Relaxed crystal structures

U3TiBi3Sb2 (P63/mcm), relaxed in r2SCAN:
{"group": "P6_3/mcm", "cell": {"a": 9.452, "c": 6.283}, "sites": [["U", "6g", 0.392, 0, 0.25], ["Ti", "2b", 0, 0, 0], ["Sb", "4d", "1/3", "2/3", 0], ["Bi", "6g", 0.7421, 0, 0.25]]}
